Relaxed structures: Cu3Au(111) on Ti-ended Ti2SC(0001) (211 MAX structure)

The metal film is strained to fit the substrate, and the learned potential PET-MAD placed it. DFT then relaxed the substrate's upper half and the film's two nearest planes, with the rest of the film rigid.

The interface (24 Au, 32 C, 72 Cu, 32 S and 64 Ti atoms), relaxed in r2SCAN+rVV10:
224
Lattice="-4.7932 2.7673 0 -12.7818 -22.1386 0 0 0 29.3167" pbc="T T F"
S -15.978 -18.449 5.5
S -12.782 -18.449 5.5
S -14.38 -15.681 5.5
S -11.184 -15.681 5.5
S -12.782 -12.914 5.5
S -9.587 -12.914 5.5
S -11.184 -10.147 5.5
S -7.989 -10.147 5.5
S -9.587 -7.379 5.5
S -6.391 -7.38 5.5
S -7.989 -4.612 5.5
S -4.793 -4.612 5.5
S -6.391 -1.845 5.5
S -3.196 -1.845 5.5
S -4.793 0.923 5.5
S -1.598 0.923 5.5
Ti -12.783 -20.294 7.005
Ti -14.38 -17.526 7.005
Ti -11.185 -17.526 7.005
Ti -12.783 -14.759 7.005
Ti -9.587 -14.759 7.005
Ti -11.185 -11.992 7.005
Ti -7.99 -11.992 7.005
Ti -9.587 -9.224 7.005
Ti -6.392 -9.224 7.005
Ti -7.99 -6.457 7.005
Ti -4.794 -6.457 7.005
Ti -6.392 -3.69 7.005
Ti -3.196 -3.69 7.005
Ti -4.794 -0.922 7.005
Ti -1.599 -0.922 7.005
Ti -3.196 1.845 7.005
C -14.38 -19.371 8.258
C -11.184 -19.371 8.258
C -12.782 -16.604 8.258
C -9.587 -16.604 8.258
C -11.184 -13.836 8.258
C -7.989 -13.836 8.258
C -9.587 -11.069 8.258
C -6.391 -11.069 8.258
C -7.989 -8.302 8.258
C -4.794 -8.302 8.258
C -6.391 -5.534 8.258
C -3.196 -5.535 8.258
C -4.793 -2.767 8.258
C -1.598 -2.767 8.258
C -3.196 0 8.258
C 0 0 8.258
Ti -15.977 -18.449 9.351
Ti -12.782 -18.449 9.351
Ti -14.38 -15.681 9.351
Ti -11.184 -15.681 9.351
Ti -12.782 -12.914 9.351
Ti -9.586 -12.914 9.351
Ti -11.184 -10.147 9.351
Ti -7.989 -10.147 9.351
Ti -9.586 -7.379 9.351
Ti -6.391 -7.38 9.351
Ti -7.989 -4.612 9.351
Ti -4.793 -4.612 9.351
Ti -6.391 -1.845 9.351
Ti -3.195 -1.845 9.351
Ti -4.793 0.923 9.351
Ti -1.598 0.923 9.351
S -12.787 -20.292 11.051
S -14.386 -17.524 11.051
S -11.191 -17.526 11.052
S -12.785 -14.759 11.053
S -9.59 -14.759 11.054
S -11.187 -11.993 11.052
S -7.988 -11.993 11.052
S -9.587 -9.225 11.055
S -6.391 -9.224 11.051
S -7.988 -6.456 11.051
S -4.795 -6.456 11.053
S -6.393 -3.688 11.051
S -3.199 -3.687 11.053
S -4.798 -0.921 11.051
S -1.604 -0.92 11.051
S -3.202 1.847 11.054
Ti -15.989 -18.447 12.731
Ti -12.794 -18.444 12.746
Ti -14.39 -15.679 12.746
Ti -11.194 -15.682 12.73
Ti -12.788 -12.915 12.746
Ti -9.59 -12.917 12.746
Ti -11.184 -10.148 12.739
Ti -7.986 -10.147 12.74
Ti -9.586 -7.382 12.736
Ti -6.391 -7.377 12.743
Ti -7.991 -4.609 12.743
Ti -4.798 -4.609 12.731
Ti -6.399 -1.842 12.744
Ti -3.205 -1.843 12.743
Ti -4.802 0.929 12.737
Ti -1.61 0.927 12.744
C -14.393 -19.375 13.864
C -11.198 -19.349 13.878
C -12.806 -16.613 13.881
C -9.59 -16.61 13.858
C -11.187 -13.825 13.879
C -8.007 -13.846 13.887
C -9.581 -11.068 13.863
C -11.176 -8.303 13.876
C -7.991 -8.306 13.875
C -4.792 -8.29 13.871
C -6.396 -5.536 13.876
C -3.199 -5.533 13.874
C -4.8 -2.759 13.877
C -1.614 -2.769 13.873
C -3.206 0.016 13.879
C -0.016 -0.001 13.872
Ti -12.77 -20.298 14.932
Ti -14.426 -17.546 14.946
Ti -12.761 -14.776 14.933
Ti -11.181 -11.966 14.943
Ti -7.978 -12.002 14.934
Ti -6.381 -9.225 14.933
Ti -8.006 -6.476 14.938
Ti -6.383 -3.695 14.937
Ti -4.793 -0.897 14.939
Ti -1.609 -0.926 14.939
Ti -16.001 -20.266 14.959
Ti -11.19 -17.478 14.958
Ti -9.63 -14.792 14.951
Ti -9.583 -9.225 14.952
Ti -4.787 -6.421 14.952
Ti -3.229 -3.709 14.951
Au -5.054 -4.482 17.144
Au -13.669 -19.155 17.175
Cu -16.056 -17.995 17.163
Cu -11.52 -15.592 17.184
Au -14.029 -14.065 17.159
Au -9.496 -11.783 17.165
Cu -7.172 -10.685 17.219
Cu -11.857 -10.464 17.209
Cu -7.396 -8.148 17.201
Au -9.67 -6.766 17.16
Cu -7.635 -3.094 17.212
Cu -3.064 -0.867 17.199
Cu -0.813 0.406 17.222
Au -5.324 0.632 17.159
Cu -13.8 -16.594 17.289
Cu -11.681 -13.112 17.281
Cu -7.363 -5.567 17.291
Cu -5.419 -1.963 17.28
Cu -11.312 -18.302 17.394
Cu -9.334 -14.284 17.42
Cu -5.218 -7.037 17.396
Cu -2.756 -3.331 17.42
Cu -9.716 -9.274 17.472
Cu -3.004 1.598 17.472
Au -16.87 -19.176 19.424
Cu -14.601 -18.005 19.427
Au -12.313 -16.882 19.425
Cu -12.469 -14.349 19.411
Cu -7.947 -12.032 19.414
Au -12.57 -11.809 19.449
Au -8.055 -9.495 19.443
Cu -8.208 -6.95 19.431
Au -8.348 -4.412 19.437
Cu -6.078 -3.282 19.412
Au -3.835 -2.105 19.439
Cu -1.556 -0.957 19.409
Cu -14.409 -20.524 19.503
Cu -12.207 -19.419 19.454
Cu -10.059 -15.714 19.456
Cu -14.689 -15.454 19.482
Cu -10.198 -13.147 19.48
Cu -10.321 -10.658 19.474
Cu -5.801 -8.36 19.453
Cu -10.476 -8.062 19.488
Cu -5.932 -5.762 19.474
Cu -3.684 -4.642 19.452
Cu -6.17 -0.697 19.489
Cu -3.956 0.424 19.471
Cu -12.98 -20.756 21.585
Cu -15.377 -19.373 21.585
Cu -13.113 -18.22 21.585
Cu -10.85 -17.066 21.585
Au -15.51 -16.836 21.585
Cu -13.246 -15.683 21.585
Au -10.983 -14.53 21.585
Cu -8.72 -13.377 21.585
Cu -13.38 -13.146 21.585
Cu -11.116 -11.993 21.585
Cu -8.853 -10.84 21.585
Cu -6.589 -9.687 21.585
Au -11.249 -9.456 21.585
Cu -8.986 -8.303 21.585
Au -6.723 -7.15 21.585
Cu -4.459 -5.997 21.585
Cu -9.119 -5.767 21.585
Cu -6.856 -4.613 21.585
Cu -4.592 -3.46 21.585
Cu -2.329 -2.307 21.585
Au -6.989 -2.077 21.585
Cu -4.725 -0.924 21.585
Au -2.462 0.229 21.585
Cu -4.859 1.613 21.585
Au -13.823 -19.449 23.73
Cu -11.56 -18.296 23.73
Cu -16.22 -18.066 23.73
Cu -13.957 -16.913 23.73
Cu -11.693 -15.76 23.73
Cu -9.43 -14.607 23.73
Au -14.09 -14.376 23.73
Cu -11.826 -13.223 23.73
Au -9.563 -12.07 23.73
Cu -7.299 -10.917 23.73
Cu -11.96 -10.686 23.73
Cu -9.696 -9.533 23.73
Cu -7.433 -8.38 23.73
Cu -5.169 -7.227 23.73
Au -9.829 -6.997 23.73
Cu -7.566 -5.843 23.73
Au -5.302 -4.69 23.73
Cu -3.039 -3.537 23.73
Cu -7.699 -3.307 23.73
Cu -5.435 -2.154 23.73
Cu -3.172 -1.001 23.73
Cu -0.909 0.152 23.73
Au -5.569 0.383 23.73
Cu -3.305 1.536 23.73

The substrate's slab alone (32 C, 32 S and 64 Ti atoms), relaxed in r2SCAN+rVV10:
128
Lattice="-4.7932 2.7673 0 -12.7818 -22.1386 0 0 0 29.3167" pbc="T T F"
S -15.978 -18.449 5.5
S -12.782 -18.449 5.5
S -14.38 -15.681 5.5
S -11.184 -15.681 5.5
S -12.782 -12.914 5.5
S -9.587 -12.914 5.5
S -11.184 -10.147 5.5
S -7.989 -10.147 5.5
S -9.587 -7.379 5.5
S -6.391 -7.38 5.5
S -7.989 -4.612 5.5
S -4.793 -4.612 5.5
S -6.391 -1.845 5.5
S -3.196 -1.845 5.5
S -4.793 0.923 5.5
S -1.598 0.923 5.5
Ti -12.783 -20.294 7.005
Ti -14.38 -17.526 7.005
Ti -11.185 -17.526 7.005
Ti -12.783 -14.759 7.005
Ti -9.587 -14.759 7.005
Ti -11.185 -11.992 7.005
Ti -7.99 -11.992 7.005
Ti -9.587 -9.224 7.005
Ti -6.392 -9.224 7.005
Ti -7.99 -6.457 7.005
Ti -4.794 -6.457 7.005
Ti -6.392 -3.69 7.005
Ti -3.196 -3.69 7.005
Ti -4.794 -0.922 7.005
Ti -1.599 -0.922 7.005
Ti -3.196 1.845 7.005
C -14.38 -19.371 8.258
C -11.184 -19.371 8.258
C -12.782 -16.604 8.258
C -9.587 -16.604 8.258
C -11.184 -13.836 8.258
C -7.989 -13.836 8.258
C -9.587 -11.069 8.258
C -6.391 -11.069 8.258
C -7.989 -8.302 8.258
C -4.794 -8.302 8.258
C -6.391 -5.534 8.258
C -3.196 -5.535 8.258
C -4.793 -2.767 8.258
C -1.598 -2.767 8.258
C -3.196 0 8.258
C 0 0 8.258
Ti -15.977 -18.449 9.351
Ti -12.782 -18.449 9.351
Ti -14.38 -15.681 9.351
Ti -11.184 -15.681 9.351
Ti -12.782 -12.914 9.351
Ti -9.586 -12.914 9.351
Ti -11.184 -10.147 9.351
Ti -7.989 -10.147 9.351
Ti -9.586 -7.379 9.351
Ti -6.391 -7.38 9.351
Ti -7.989 -4.612 9.351
Ti -4.793 -4.612 9.351
Ti -6.391 -1.845 9.351
Ti -3.195 -1.845 9.351
Ti -4.793 0.923 9.351
Ti -1.598 0.923 9.351
S -12.782 -20.294 11.041
S -14.379 -17.526 11.041
S -11.184 -17.526 11.041
S -12.782 -14.759 11.041
S -9.586 -14.759 11.041
S -11.184 -11.992 11.041
S -7.989 -11.992 11.041
S -9.586 -9.224 11.041
S -6.391 -9.224 11.041
S -7.989 -6.457 11.041
S -4.793 -6.457 11.041
S -6.391 -3.69 11.041
S -3.195 -3.69 11.041
S -4.793 -0.922 11.041
S -1.598 -0.922 11.041
S -3.195 1.845 11.041
Ti -15.977 -18.449 12.718
Ti -12.782 -18.449 12.718
Ti -14.379 -15.682 12.718
Ti -11.184 -15.682 12.718
Ti -12.782 -12.914 12.718
Ti -9.586 -12.914 12.718
Ti -11.184 -10.147 12.718
Ti -7.989 -10.147 12.718
Ti -9.586 -7.38 12.718
Ti -6.391 -7.38 12.718
Ti -7.989 -4.612 12.718
Ti -4.793 -4.612 12.718
Ti -6.391 -1.845 12.718
Ti -3.195 -1.845 12.718
Ti -4.793 0.922 12.718
Ti -1.598 0.922 12.718
C -14.38 -19.372 13.901
C -11.184 -19.372 13.901
C -12.782 -16.604 13.901
C -9.586 -16.604 13.901
C -11.184 -13.837 13.901
C -7.989 -13.837 13.901
C -9.586 -11.07 13.901
C -6.391 -11.07 13.901
C -7.989 -8.302 13.901
C -4.793 -8.302 13.901
C -6.391 -5.535 13.901
C -3.195 -5.535 13.901
C -4.793 -2.768 13.901
C -1.598 -2.768 13.901
C -3.195 0 13.901
C 0 0 13.901
Ti -12.782 -20.294 14.904
Ti -14.38 -17.527 14.904
Ti -11.184 -17.527 14.904
Ti -12.782 -14.759 14.904
Ti -9.587 -14.759 14.904
Ti -11.184 -11.992 14.904
Ti -7.989 -11.992 14.904
Ti -9.587 -9.225 14.904
Ti -6.391 -9.225 14.904
Ti -7.989 -6.457 14.904
Ti -4.794 -6.457 14.904
Ti -6.391 -3.69 14.904
Ti -3.196 -3.69 14.904
Ti -4.794 -0.923 14.904
Ti -1.598 -0.923 14.904
Ti -3.196 1.845 14.904

The strained film alone (24 Au and 72 Cu atoms), relaxed in r2SCAN+rVV10:
96
Lattice="-4.7932 2.7673 0 -12.7818 -22.1386 0 0 0 29.3167" pbc="T T F"
Au -14.075 -18.873 17.116
Au -14.341 -13.8 17.116
Au -9.815 -11.493 17.116
Au -10.081 -6.42 17.116
Au -5.554 -4.114 17.116
Au -5.82 0.96 17.116
Cu -14.027 -21.408 17.199
Cu -16.294 -20.101 17.199
Cu -11.767 -17.795 17.199
Cu -16.48 -17.504 17.209
Cu -14.294 -16.335 17.199
Cu -11.953 -15.198 17.209
Cu -9.767 -14.029 17.199
Cu -12.033 -12.721 17.199
Cu -7.506 -10.415 17.199
Cu -12.219 -10.125 17.209
Cu -10.033 -8.955 17.199
Cu -7.692 -7.819 17.209
Cu -5.506 -6.649 17.199
Cu -7.773 -5.342 17.199
Cu -3.246 -3.036 17.199
Cu -7.958 -2.745 17.209
Cu -5.772 -1.576 17.199
Cu -3.432 -0.439 17.209
Cu -14.849 -20.216 19.31
Cu -12.595 -19.082 19.305
Au -17.26 -18.856 19.308
Cu -14.994 -17.696 19.305
Au -12.733 -16.55 19.308
Cu -10.467 -15.39 19.305
Cu -15.116 -15.142 19.31
Cu -12.861 -14.008 19.305
Cu -10.589 -12.836 19.31
Cu -8.334 -11.702 19.305
Au -12.999 -11.477 19.308
Cu -10.734 -10.317 19.305
Au -8.472 -9.17 19.308
Cu -6.207 -8.011 19.305
Cu -10.855 -7.763 19.31
Cu -8.601 -6.629 19.305
Cu -6.328 -5.457 19.31
Cu -4.074 -4.323 19.305
Au -8.739 -4.097 19.308
Cu -6.473 -2.937 19.305
Au -4.212 -1.791 19.308
Cu -1.946 -0.631 19.305
Cu -6.595 -0.383 19.31
Cu -4.34 0.751 19.305
Cu -13.367 -20.415 21.441
Cu -15.763 -19.032 21.441
Cu -13.5 -17.879 21.441
Cu -11.236 -16.725 21.441
Au -15.896 -16.495 21.441
Cu -13.633 -15.342 21.441
Au -11.37 -14.189 21.441
Cu -9.106 -13.036 21.441
Cu -13.766 -12.805 21.441
Cu -11.503 -11.652 21.441
Cu -9.239 -10.499 21.441
Cu -6.976 -9.346 21.441
Au -11.636 -9.115 21.441
Cu -9.372 -7.962 21.441
Au -7.109 -6.809 21.441
Cu -4.845 -5.656 21.441
Cu -9.506 -5.426 21.441
Cu -7.242 -4.272 21.441
Cu -4.979 -3.119 21.441
Cu -2.715 -1.966 21.441
Au -7.375 -1.736 21.441
Cu -5.112 -0.583 21.441
Au -2.848 0.57 21.441
Cu -5.245 1.954 21.441
Au -14.21 -19.108 23.586
Cu -11.946 -17.955 23.586
Cu -16.607 -17.725 23.586
Cu -14.343 -16.572 23.586
Cu -12.08 -15.419 23.586
Cu -9.816 -14.266 23.586
Au -14.476 -14.035 23.586
Cu -12.213 -12.882 23.586
Au -9.949 -11.729 23.586
Cu -7.686 -10.576 23.586
Cu -12.346 -10.345 23.586
Cu -10.082 -9.192 23.586
Cu -7.819 -8.039 23.586
Cu -5.556 -6.886 23.586
Au -10.216 -6.655 23.586
Cu -7.952 -5.502 23.586
Au -5.689 -4.349 23.586
Cu -3.425 -3.196 23.586
Cu -8.085 -2.966 23.586
Cu -5.822 -1.813 23.586
Cu -3.558 -0.66 23.586
Cu -1.295 0.493 23.586
Au -5.955 0.724 23.586
Cu -3.692 1.877 23.586
